Relaxed structures: P42/nmc ZrO2(101) on Pmn21 Cu2MgSiS4(010)

2 cells of ZrO2(101) on 1 of Cu2MgSiS4(010), with [10-1] along [001]; the film is strained by +4.4% and −2.7% in the plane and −0.5% along its normal. The learned potential PET-MAD placed the film on the substrate, for up to three pairs of terminations. DFT then relaxed up to 6 Å on each side of the interface, with the rest of the substrate held and the rest of the film rigid, and the same atoms of each slab alone.

The interface (12 Cu, 6 Mg, 56 O, 24 S, 6 Si and 28 Zr atoms), relaxed in r2SCAN+rVV10:
132
Lattice="6.1539 0 0 0 7.5068 0 0 0 51.2" pbc="T T F"
S 0.742 1.722 6.549
S 0.742 5.784 6.551
Cu 2.822 1.859 7.267
Cu 2.821 5.642 7.272
S 4.043 7.505 7.457
Si 0.052 0 7.585
Mg 0.133 3.753 7.781
S 3.796 3.752 7.933
S 0.677 0.004 9.661
Mg 3.14 0.002 9.76
Si 3.122 3.755 9.972
S 0.988 3.755 10.075
Cu 0.01 1.832 10.839
Cu 0.008 5.68 10.837
S 3.891 2.024 10.966
S 3.89 5.487 10.965
S 0.801 1.72 13.01
S 0.801 5.787 13.01
Cu 3.069 1.895 13.113
Cu 3.069 5.612 13.113
S 4.064 0 13.927
Si 0.047 0 14.034
Mg 0.06 3.753 14.178
S 3.762 3.753 14.273
S 0.685 0 16.073
Mg 3.137 0 16.169
Si 3.124 3.753 16.313
S 0.987 3.753 16.419
Cu 6.146 1.858 17.234
Cu 6.146 5.648 17.234
S 3.878 2.034 17.336
S 3.878 5.473 17.336
S 0.811 1.681 19.402
S 0.795 5.776 19.381
Cu 3.091 1.827 19.5
Cu 3.069 5.731 19.479
Si 6.151 7.476 20.402
S 4.026 0.011 20.506
Mg 0.108 3.727 20.544
S 3.804 3.794 20.494
S 0.795 7.395 22.408
Si 3.322 3.81 22.546
S 1.204 3.724 22.777
Mg 3.085 0.125 23.032
Cu 0.353 1.789 23.419
S 4.295 2.159 23.412
S 4.127 5.51 23.512
Cu 0.222 5.585 23.555
O 2.694 0.279 25.023
O 0.162 1.664 25.515
O 2.876 3.707 25.558
O 0.246 5.399 25.634
Zr 4.056 1.611 26.08
Zr 1.016 3.452 26.154
Zr 4.19 5.248 26.212
Zr 1.055 7.336 26.207
O 4.9 7.291 26.63
O 5.002 3.459 26.806
O 2.243 1.684 27.081
O 2.429 5.878 27.055
O 1.013 3.758 28.161
O 0.87 7.433 28.255
O 4.431 1.632 28.503
O 4.465 5.381 28.463
Zr 2.259 1.656 29.12
Zr 5.282 3.483 29.079
Zr 2.22 5.42 29.067
Zr 5.199 7.239 29.065
O 3.063 3.564 29.661
O 3.019 7.304 29.69
O 0.398 1.856 29.95
O 0.375 5.496 29.959
O 5.197 3.601 31.135
O 5.197 7.354 31.135
O 2.53 1.716 31.43
O 2.53 5.47 31.43
Zr 0.305 1.721 32.009
Zr 3.333 3.595 32.014
Zr 0.305 5.474 32.009
Zr 3.333 7.349 32.014
O 1.098 3.599 32.603
O 1.098 7.353 32.603
O 4.591 1.716 32.888
O 4.591 5.47 32.888
O 3.207 3.601 34.077
O 3.207 7.354 34.077
O 0.54 1.716 34.371
O 0.54 5.47 34.371
Zr 4.468 1.721 34.951
Zr 1.343 3.595 34.956
Zr 4.468 5.474 34.951
Zr 1.343 7.349 34.956
O 5.262 3.599 35.544
O 5.262 7.353 35.544
O 2.601 1.716 35.829
O 2.601 5.47 35.829
O 1.217 3.601 37.019
O 1.217 7.354 37.019
O 4.703 1.716 37.313
O 4.703 5.47 37.313
Zr 2.478 1.721 37.892
Zr 5.507 3.595 37.898
Zr 2.478 5.474 37.892
Zr 5.507 7.349 37.898
O 3.272 3.599 38.486
O 3.272 7.353 38.486
O 0.611 1.716 38.771
O 0.611 5.47 38.771
O 5.399 3.455 39.947
O 5.399 7.208 39.947
O 2.765 1.796 40.244
O 2.765 5.549 40.244
Zr 0.553 1.904 40.844
Zr 3.562 3.719 40.818
Zr 0.553 5.658 40.844
Zr 3.562 7.473 40.818
O 1.356 3.745 41.416
O 1.356 7.499 41.416
O 4.894 1.491 41.747
O 4.894 5.244 41.747
O 3.458 3.315 42.827
O 3.458 7.069 42.827
O 0.883 1.885 43.096
O 0.883 5.638 43.096
Zr 1.63 0.111 43.665
Zr 1.63 3.865 43.665
Zr 4.737 1.802 43.774
Zr 4.737 5.555 43.774
O 5.686 3.678 44.36
O 5.686 7.432 44.36
O 2.968 1.353 44.664
O 2.968 5.106 44.664

The strained slab of P42/nmc ZrO2(101) alone (56 O and 28 Zr atoms), relaxed in r2SCAN+rVV10:
84
Lattice="6.1539 0 0 0 7.5068 0 0 0 33.6" pbc="T T F"
O 2.836 0.208 7.106
O 2.836 3.962 7.105
O 0.124 1.636 7.403
O 0.124 5.389 7.403
Zr 1.073 3.506 7.985
Zr 1.072 7.259 7.985
Zr 4.181 1.458 8.091
Zr 4.181 5.211 8.091
O 4.932 3.431 8.655
O 4.932 7.184 8.655
O 2.346 1.994 8.93
O 2.346 5.748 8.93
O 0.924 0.058 10.014
O 0.924 3.811 10.014
O 4.448 1.573 10.331
O 4.448 5.327 10.331
Zr 2.245 1.609 10.938
Zr 5.259 3.42 10.911
Zr 2.245 5.362 10.938
Zr 5.259 7.174 10.911
O 3.046 3.523 11.511
O 3.046 7.277 11.511
O 0.397 1.839 11.799
O 0.397 5.593 11.799
O 5.199 3.597 12.981
O 5.199 7.35 12.981
O 2.532 1.713 13.276
O 2.532 5.466 13.276
Zr 0.307 1.717 13.855
Zr 3.335 3.591 13.86
Zr 0.307 5.471 13.855
Zr 3.335 7.345 13.86
O 1.101 3.596 14.449
O 1.101 7.349 14.449
O 4.594 1.712 14.733
O 4.594 5.466 14.733
O 3.209 3.597 15.923
O 3.209 7.35 15.923
O 0.542 1.713 16.217
O 0.542 5.466 16.217
Zr 4.471 1.717 16.797
Zr 1.345 3.591 16.802
Zr 4.471 5.471 16.797
Zr 1.345 7.345 16.802
O 5.264 3.596 17.39
O 5.264 7.349 17.39
O 2.604 1.712 17.675
O 2.604 5.466 17.675
O 1.219 3.597 18.865
O 1.219 7.35 18.865
O 4.706 1.713 19.159
O 4.706 5.466 19.159
Zr 2.481 1.717 19.738
Zr 5.509 3.591 19.744
Zr 2.481 5.471 19.738
Zr 5.509 7.345 19.744
O 3.274 3.596 20.332
O 3.274 7.349 20.332
O 0.614 1.712 20.617
O 0.614 5.466 20.617
O 5.402 3.451 21.793
O 5.402 7.205 21.793
O 2.767 1.792 22.09
O 2.767 5.545 22.09
Zr 0.556 1.9 22.689
Zr 3.565 3.715 22.664
Zr 0.556 5.654 22.689
Zr 3.565 7.469 22.664
O 1.359 3.741 23.262
O 1.359 7.495 23.262
O 4.896 1.487 23.593
O 4.896 5.24 23.593
O 3.46 3.312 24.673
O 3.46 7.065 24.673
O 0.885 1.881 24.942
O 0.885 5.634 24.942
Zr 1.633 0.108 25.511
Zr 1.633 3.861 25.511
Zr 4.739 1.798 25.62
Zr 4.739 5.551 25.62
O 5.689 3.675 26.206
O 5.689 7.428 26.206
O 2.97 1.349 26.51
O 2.97 5.103 26.51
